Relaxed surfaces of FeTi2Hg2 (I4/mmm)

Miller indices refer to the conventional cell with roughly a = 3.1 Å, c = 17.9 Å. A slab's termination, or an adsorbate's site, needn't be the most stable one. Unless it was free, the lattice is the bulk crystal's, which may come from another functional.

A (001) slab (2 Fe, 4 Hg and 4 Ti atoms), relaxed in r2SCAN:
10
Lattice="3.1456 0 0 0 3.1456 0 0 0 30.0548" pbc="T T F"
Hg 1.573 1.573 7.343
Ti 0 0 9.226
Fe 1.573 1.573 10.623
Ti 0 0 12.032
Hg 1.573 1.573 13.952
Hg 0 0 16.102
Ti 1.573 1.573 18.022
Fe 0 0 19.433
Ti 1.573 1.573 20.829
Hg 0 0 22.713

A (114) slab (14 Fe, 28 Hg and 28 Ti atoms), relaxed in r2SCAN:
70
Lattice="4.4486 0 0 0 19.6225 0 0 0 27.859" pbc="T T F"
Hg 0 4.202 7.339
Hg 2.224 14.014 7.339
Hg 2.224 5.968 7.548
Hg 0 15.779 7.548
Ti 2.224 0.538 7.705
Ti 0 10.349 7.705
Fe 0 1.769 8.343
Fe 2.224 11.58 8.343
Hg 0 7.637 8.361
Hg 2.224 17.448 8.361
Ti 2.224 3.077 8.737
Ti 0 12.888 8.737
Ti 2.224 9.358 9.331
Ti 0 19.169 9.331
Fe 2.224 0.919 10.076
Fe 0 10.73 10.076
Hg 2.224 6.745 10.461
Hg 0 16.556 10.461
Ti 0 2.208 10.649
Ti 2.224 12.019 10.649
Ti 0 8.534 11.344
Ti 2.224 18.345 11.344
Hg 2.224 3.968 11.379
Hg 0 13.78 11.379
Fe 2.224 9.792 11.968
Fe 0 19.603 11.968
Hg 0 5.791 12.288
Hg 2.224 15.602 12.288
Ti 2.224 1.222 12.692
Ti 0 11.034 12.692
Ti 2.224 7.536 13.283
Ti 0 17.347 13.283
Hg 0 2.973 13.468
Hg 2.224 12.784 13.468
Fe 0 8.803 13.929
Fe 2.224 18.614 13.929
Hg 2.224 4.821 14.391
Hg 0 14.632 14.391
Ti 0 0.258 14.576
Ti 2.224 10.069 14.576
Ti 0 6.572 15.167
Ti 2.224 16.383 15.167
Hg 2.224 2.004 15.571
Hg 0 11.815 15.571
Fe 2.224 7.814 15.891
Fe 0 17.625 15.891
Hg 0 3.826 16.48
Ti 0 9.072 16.515
Hg 2.224 13.637 16.48
Ti 2.224 18.883 16.515
Ti 2.224 5.586 17.21
Ti 0 15.398 17.21
Hg 0 1.049 17.398
Hg 2.224 10.86 17.398
Fe 0 6.876 17.783
Fe 2.224 16.687 17.783
Ti 2.224 8.247 18.528
Ti 0 18.059 18.528
Ti 0 4.717 19.122
Ti 2.224 14.529 19.122
Hg 2.224 0.157 19.498
Fe 2.224 6.025 19.516
Hg 0 9.968 19.498
Fe 0 15.837 19.516
Ti 0 7.257 20.153
Ti 2.224 17.068 20.153
Hg 0 1.826 20.311
Hg 2.224 11.638 20.311
Hg 2.224 3.592 20.52
Hg 0 13.403 20.52

A (116) slab (14 Fe, 28 Hg and 28 Ti atoms), relaxed in r2SCAN:
70
Lattice="4.4486 0 0 0 21.9998 0 0 0 27.0007" pbc="T T F"
Ti 0 2.608 7.706
Ti 0 13.608 7.706
Hg 2.224 6.225 7.913
Hg 0 10.823 7.916
Hg 2.224 17.225 7.913
Hg 0 21.823 7.916
Hg 0 7.946 8.31
Hg 0 18.946 8.31
Fe 2.224 3.697 8.583
Fe 2.224 14.696 8.583
Ti 2.224 1.39 9.148
Ti 2.224 12.39 9.148
Ti 0 4.931 9.19
Ti 0 15.93 9.19
Hg 2.224 9.53 9.687
Hg 2.224 20.53 9.687
Fe 0 2.547 10.119
Fe 0 13.547 10.119
Ti 2.224 3.723 10.935
Ti 2.224 14.723 10.935
Ti 0 0.121 10.994
Ti 0 11.12 10.994
Hg 0 8.219 11.346
Hg 0 19.219 11.346
Fe 2.224 1.308 11.79
Fe 2.224 12.308 11.79
Hg 0 5.348 11.947
Hg 0 16.348 11.947
Ti 2.224 9.852 12.624
Ti 2.224 20.852 12.624
Ti 0 2.417 12.748
Ti 0 13.417 12.748
Hg 2.224 6.982 13.113
Hg 2.224 17.982 13.113
Fe 0 0 13.5
Fe 0 11 13.5
Hg 2.224 4.018 13.887
Hg 2.224 15.018 13.887
Ti 0 8.583 14.253
Ti 0 19.583 14.253
Ti 2.224 1.148 14.377
Ti 2.224 12.148 14.377
Hg 0 5.652 15.054
Hg 0 16.652 15.054
Fe 2.224 9.692 15.211
Fe 2.224 20.692 15.211
Hg 0 2.781 15.655
Hg 0 13.781 15.655
Ti 0 10.879 16.007
Ti 0 21.879 16.007
Ti 2.224 7.277 16.065
Ti 2.224 18.277 16.065
Fe 0 8.453 16.882
Fe 0 19.453 16.882
Hg 2.224 1.47 17.314
Hg 2.224 12.469 17.314
Ti 0 6.069 17.81
Ti 0 17.069 17.81
Ti 2.224 9.61 17.853
Ti 2.224 20.61 17.853
Fe 2.224 7.303 18.417
Fe 2.224 18.303 18.417
Hg 0 3.054 18.69
Hg 0 14.054 18.69
Hg 0 0.177 19.084
Hg 2.224 4.775 19.088
Hg 0 11.177 19.084
Hg 2.224 15.774 19.088
Ti 0 8.392 19.295
Ti 0 19.392 19.295

A (112) slab (12 Fe, 24 Hg and 24 Ti atoms), relaxed in r2SCAN:
60
Lattice="4.4486 0 0 0 18.0465 0 0 0 27.1076" pbc="T T F"
Hg 0 5.988 7.352
Hg 0 15.011 7.352
Hg 0 3.027 8.246
Hg 0 12.05 8.246
Ti 2.224 7.566 8.37
Ti 2.224 16.589 8.37
Fe 0 0.011 8.529
Fe 0 9.034 8.529
Ti 2.224 1.35 8.713
Ti 2.224 10.373 8.713
Hg 2.224 4.828 9.237
Hg 2.224 13.851 9.237
Ti 0 7.049 10.144
Ti 0 16.072 10.144
Fe 2.224 8.631 10.551
Fe 2.224 17.655 10.551
Ti 0 0.902 10.714
Ti 0 9.925 10.714
Hg 2.224 2.569 11.245
Hg 2.224 11.593 11.245
Hg 0 4.505 11.462
Hg 0 13.529 11.462
Ti 2.224 6.515 11.87
Ti 2.224 15.538 11.87
Fe 0 8.059 12.505
Fe 0 17.083 12.505
Ti 2.224 0.194 13.115
Ti 2.224 9.217 13.115
Hg 0 2.044 13.377
Hg 0 11.067 13.377
Hg 2.224 4.238 13.731
Hg 2.224 13.261 13.731
Ti 0 6.088 13.993
Ti 0 15.111 13.993
Fe 2.224 7.246 14.603
Fe 2.224 16.269 14.603
Ti 0 8.79 15.238
Ti 0 17.813 15.238
Hg 2.224 1.776 15.646
Hg 2.224 10.8 15.646
Hg 0 3.712 15.862
Hg 0 12.736 15.862
Ti 2.224 5.38 16.393
Ti 2.224 14.403 16.393
Fe 0 6.674 16.557
Fe 0 15.697 16.557
Ti 2.224 8.256 16.964
Ti 2.224 17.279 16.964
Hg 0 1.454 17.87
Hg 0 10.477 17.87
Ti 0 4.932 18.394
Ti 0 13.955 18.394
Fe 2.224 6.271 18.579
Fe 2.224 15.294 18.579
Ti 0 7.739 18.737
Ti 0 16.763 18.737
Hg 2.224 3.255 18.861
Hg 2.224 12.278 18.861
Hg 2.224 0.294 19.755
Hg 2.224 9.317 19.755

A (113) slab (12 Fe, 24 Hg and 24 Ti atoms), relaxed in r2SCAN:
60
Lattice="4.4486 0 0 2.2243 18.7193 0 0 0 28.4861" pbc="T T F"
Hg 2.224 15.919 7.393
Hg 4.449 6.045 8.506
Ti 4.449 17.32 8.549
Fe 2.224 18.702 8.93
Hg 4.449 3.015 9.015
Hg 4.449 14.589 9.166
Ti 2.224 1.296 9.254
Ti 2.224 7.491 9.712
Fe 4.449 8.92 10.057
Hg 4.449 11.871 10.066
Hg 2.224 4.678 10.229
Ti 2.224 10.208 10.326
Ti 2.224 16.52 10.373
Fe 4.449 18.025 10.867
Hg 2.224 13.687 11.1
Ti 4.449 0.598 11.186
Ti 4.449 6.772 11.402
Hg 2.224 2.185 11.913
Fe 2.224 8.33 11.997
Ti 4.449 15.715 11.991
Ti 4.449 9.574 12.33
Hg 4.449 4.095 12.38
Fe 2.224 17.223 12.757
Hg 2.224 11.25 12.924
Ti 2.224 6.088 13.037
Hg 4.449 13.157 13.356
Ti 4.449 18.312 13.444
Fe 4.449 7.521 13.862
Ti 2.224 15.002 13.851
Hg 4.449 1.394 13.953
Hg 2.224 3.559 14.559
Ti 2.224 8.672 14.665
Fe 4.449 16.155 14.653
Ti 4.449 5.362 15.066
Hg 4.449 10.517 15.158
Ti 2.224 17.586 15.477
Hg 2.224 12.424 15.59
Fe 2.224 6.45 15.756
Hg 2.224 0.859 16.131
Ti 4.449 14.1 16.186
Ti 4.449 7.958 16.523
Fe 2.224 15.345 16.517
Hg 4.449 2.769 16.599
Ti 4.449 16.902 17.115
Ti 2.224 4.356 17.326
Hg 2.224 9.987 17.415
Fe 4.449 5.649 17.646
Ti 2.224 7.153 18.138
Ti 2.224 13.466 18.188
Hg 4.449 0.276 18.284
Hg 4.449 11.804 18.45
Fe 4.449 14.754 18.458
Ti 2.224 16.184 18.804
Ti 4.449 3.657 19.258
Hg 4.449 9.085 19.349
Hg 2.224 1.938 19.499
Fe 2.224 4.971 19.583
Ti 4.449 6.353 19.964
Hg 4.449 17.628 20.012
Hg 2.224 7.753 21.119

A (111) slab (12 Fe, 24 Hg and 24 Ti atoms), relaxed in r2SCAN:
60
Lattice="4.4486 0 0 2.2243 17.6304 0 0 0 27.6697" pbc="T T F"
Hg 4.449 5.255 7.309
Hg 4.449 11.691 7.868
Ti 2.224 6.949 8.09
Fe 4.449 8.388 8.097
Ti 2.224 9.796 8.084
Hg 2.224 13.748 8.239
Hg 4.449 2.446 8.536
Ti 4.449 15.644 9.067
Ti 2.224 0.848 9.216
Fe 2.224 17.148 9.171
Hg 2.224 4.349 9.342
Ti 4.449 6.663 9.953
Fe 2.224 8.268 10.116
Ti 4.449 9.597 10.114
Hg 2.224 11.348 10.465
Hg 4.449 13.268 10.644
Ti 2.224 15.312 10.824
Fe 4.449 16.936 11.196
Ti 4.449 0.598 11.293
Hg 2.224 2.335 11.602
Hg 4.449 4.292 11.577
Ti 2.224 6.319 11.758
Fe 4.449 7.929 12.149
Ti 2.224 9.143 12.497
Hg 4.449 10.97 12.7
Hg 2.224 13.201 12.844
Ti 4.449 15.17 12.903
Fe 2.224 16.586 13.288
Ti 2.224 0.249 13.784
Hg 4.449 2.114 13.787
Hg 2.224 4.307 13.892
Ti 4.449 6.172 13.895
Fe 2.224 7.466 14.391
Ti 4.449 8.882 14.775
Hg 2.224 10.85 14.835
Hg 4.449 13.081 14.979
Ti 2.224 14.909 15.182
Fe 4.449 16.122 15.529
Ti 4.449 0.102 15.922
Hg 2.224 2.129 16.101
Hg 4.449 4.087 16.077
Ti 2.224 5.823 16.387
Fe 4.449 7.116 16.483
Ti 2.224 8.74 16.855
Hg 4.449 10.784 17.035
Hg 2.224 12.704 17.214
Ti 4.449 14.454 17.565
Fe 2.224 15.784 17.563
Ti 4.449 17.388 17.726
Hg 4.449 2.072 18.337
Ti 4.449 5.574 18.463
Fe 2.224 6.904 18.508
Ti 4.449 8.409 18.612
Hg 2.224 3.975 19.14
Hg 2.224 10.305 19.44
Ti 2.224 14.255 19.595
Fe 4.449 15.662 19.582
Ti 2.224 17.103 19.589
Hg 4.449 12.362 19.81
Hg 2.224 1.168 20.37

A (110) slab (12 Fe, 24 Hg and 24 Ti atoms), relaxed in r2SCAN:
60
Lattice="4.4486 0 0 0 17.4896 0 0 0 25.8214" pbc="T T F"
Hg 0 3.342 7.065
Hg 2.224 5.403 7.065
Hg 2.224 12.086 7.065
Hg 0 14.148 7.065
Ti 2.224 1.416 7.508
Ti 0 7.329 7.508
Ti 0 10.16 7.508
Ti 2.224 16.074 7.508
Fe 0 0 7.58
Fe 2.224 8.745 7.58
Ti 0 1.459 9.473
Ti 2.224 7.286 9.473
Ti 2.224 10.204 9.473
Ti 0 16.03 9.473
Fe 2.224 0 9.591
Hg 2.224 3.376 9.583
Hg 0 5.369 9.583
Fe 0 8.745 9.591
Hg 0 12.121 9.583
Hg 2.224 14.114 9.583
Fe 0 0 11.721
Fe 2.224 8.745 11.721
Ti 2.224 1.373 11.813
Hg 0 3.275 11.804
Hg 2.224 5.47 11.804
Ti 0 7.371 11.813
Ti 0 10.118 11.813
Hg 2.224 12.02 11.804
Hg 0 14.215 11.804
Ti 2.224 16.116 11.813
Ti 0 1.373 14.009
Hg 2.224 3.275 14.018
Hg 0 5.47 14.018
Ti 2.224 7.371 14.009
Ti 2.224 10.118 14.009
Hg 0 12.02 14.018
Hg 2.224 14.215 14.018
Ti 0 16.116 14.009
Fe 2.224 0 14.1
Fe 0 8.745 14.1
Fe 0 0 16.23
Hg 0 3.376 16.238
Hg 2.224 5.369 16.238
Fe 2.224 8.745 16.23
Hg 2.224 12.121 16.238
Hg 0 14.114 16.238
Ti 2.224 1.459 16.349
Ti 0 7.286 16.349
Ti 0 10.204 16.349
Ti 2.224 16.03 16.349
Fe 2.224 0 18.242
Fe 0 8.745 18.242
Ti 0 1.416 18.314
Ti 2.224 7.329 18.314
Ti 2.224 10.16 18.314
Ti 0 16.074 18.314
Hg 2.224 3.342 18.757
Hg 0 5.403 18.757
Hg 0 12.086 18.757
Hg 2.224 14.148 18.757

A (102) slab (10 Fe, 20 Hg and 20 Ti atoms), relaxed in r2SCAN:
50
Lattice="3.1456 0 0 0 18.5867 0 0 0 28.9633" pbc="T T F"
Hg 0 2.662 7.176
Ti 1.573 16.528 7.78
Hg 0 14.104 8.121
Fe 1.573 8.673 8.156
Hg 1.573 11.581 8.344
Ti 1.573 0.566 8.385
Ti 0 6.863 8.901
Hg 1.573 4.479 9.282
Fe 0 17.45 9.52
Ti 0 9.596 9.761
Hg 0 1.99 10.397
Ti 1.573 15.531 10.379
Fe 1.573 7.707 10.844
Hg 0 13.22 11.131
Ti 1.573 18.258 11.37
Ti 0 5.815 11.611
Hg 1.573 10.775 11.883
Fe 0 16.45 12.351
Hg 1.573 3.523 12.491
Ti 0 8.434 12.754
Ti 1.573 14.63 13.321
Hg 0 0.979 13.424
Fe 1.573 6.578 13.645
Hg 0 12.276 14.111
Ti 1.573 17.229 14.324
Ti 0 4.781 14.644
Hg 1.573 9.735 14.858
Fe 0 15.431 15.323
Hg 1.573 2.444 15.543
Ti 0 7.38 15.646
Ti 1.573 13.576 16.215
Hg 0 18.487 16.477
Fe 1.573 5.56 16.617
Hg 0 11.235 17.086
Ti 1.573 16.196 17.357
Ti 0 3.752 17.597
Hg 1.573 8.788 17.837
Fe 0 14.303 18.124
Hg 1.573 1.434 18.57
Ti 0 6.478 18.59
Ti 1.573 12.415 19.208
Fe 1.573 4.558 19.448
Hg 0 17.532 19.687
Ti 1.573 15.148 20.066
Ti 0 2.856 20.583
Hg 0 10.429 20.623
Hg 1.573 7.905 20.848
Fe 0 13.338 20.812
Ti 0 5.48 21.188
Hg 1.573 0.76 21.793

A (100) slab (10 Fe, 20 Hg and 20 Ti atoms), relaxed in r2SCAN:
50
Lattice="3.1456 0 0 0 17.4896 0 0 0 28.8552" pbc="T T F"
Hg 1.573 5.881 7.136
Hg 1.573 11.608 7.136
Ti 1.573 1.344 7.583
Ti 1.573 16.145 7.583
Fe 1.573 8.745 7.794
Hg 0 3.545 8.559
Hg 0 13.944 8.559
Fe 0 0 9.026
Ti 0 7.321 9.043
Ti 0 10.168 9.043
Ti 1.573 1.483 10.412
Ti 1.573 16.006 10.412
Hg 1.573 5.381 10.529
Hg 1.573 12.109 10.529
Fe 1.573 8.745 10.65
Fe 0 0 11.966
Hg 0 3.297 12.033
Hg 0 14.193 12.033
Ti 0 7.329 12.126
Ti 0 10.16 12.126
Ti 1.573 1.367 13.595
Ti 1.573 16.123 13.595
Hg 1.573 5.445 13.691
Fe 1.573 8.745 13.668
Hg 1.573 12.044 13.691
Fe 0 0 15.2
Hg 0 3.3 15.178
Hg 0 14.19 15.178
Ti 0 7.379 15.273
Ti 0 10.111 15.273
Ti 1.573 1.415 16.742
Ti 1.573 16.074 16.742
Hg 1.573 5.449 16.835
Hg 1.573 12.041 16.835
Fe 1.573 8.745 16.904
Fe 0 0 18.217
Hg 0 3.365 18.339
Hg 0 14.125 18.339
Ti 0 7.262 18.457
Ti 0 10.227 18.457
Ti 1.573 1.424 19.824
Fe 1.573 8.745 19.844
Ti 1.573 16.066 19.824
Hg 1.573 5.202 20.307
Hg 1.573 12.288 20.307
Fe 0 0 21.071
Ti 0 7.401 21.287
Ti 0 10.088 21.287
Hg 0 2.863 21.732
Hg 0 14.627 21.732

A (107) slab (12 Fe, 24 Hg and 24 Ti atoms), relaxed in r2SCAN with the first 20 atoms held:
60
Lattice="3.1456 0 0 0 28.12 0 0 0 25.7453" pbc="T T F"
Hg 0 11.285 11.263
Hg 1.573 25.345 11.263
Ti 1.573 13.706 11.781
Ti 0 27.766 11.781
Fe 1.573 1.744 11.894
Fe 0 15.804 11.894
Ti 0 3.843 12.008
Ti 1.573 17.903 12.008
Hg 1.573 6.263 12.526
Hg 0 20.323 12.526
Hg 0 8.822 13.219
Hg 1.573 22.882 13.219
Ti 1.573 11.243 13.738
Ti 0 25.303 13.738
Fe 0 13.341 13.851
Fe 1.573 27.401 13.851
Ti 0 1.379 13.964
Ti 1.573 15.439 13.964
Hg 1.573 3.8 14.482
Hg 0 17.86 14.482
Hg 1.573 2.082 7.377
Hg 0 16.142 7.377
Ti 0 4.463 8.036
Ti 1.573 18.523 8.036
Ti 0 8.467 8.09
Hg 1.573 11.019 8.114
Ti 1.573 22.527 8.09
Hg 0 25.079 8.114
Fe 1.573 6.499 8.231
Fe 0 20.559 8.231
Hg 0 13.547 9.145
Hg 1.573 27.607 9.145
Ti 0 1.943 9.826
Ti 1.573 16.003 9.826
Fe 1.573 4.133 10.012
Fe 0 18.193 10.012
Ti 0 6.367 10.122
Ti 1.573 20.427 10.122
Hg 1.573 8.838 10.523
Hg 0 22.898 10.523
Hg 0 6.247 15.223
Hg 1.573 20.307 15.223
Ti 1.573 8.718 15.624
Ti 0 22.778 15.624
Fe 0 10.952 15.733
Fe 1.573 25.012 15.733
Ti 1.573 13.142 15.919
Ti 0 27.202 15.919
Hg 1.573 1.538 16.6
Hg 0 15.598 16.6
Fe 0 8.586 17.514
Fe 1.573 22.646 17.514
Hg 0 4.066 17.632
Hg 1.573 18.126 17.632
Ti 1.573 6.618 17.655
Ti 1.573 10.622 17.709
Ti 0 20.678 17.655
Ti 0 24.682 17.709
Hg 0 13.003 18.368
Hg 1.573 27.063 18.368
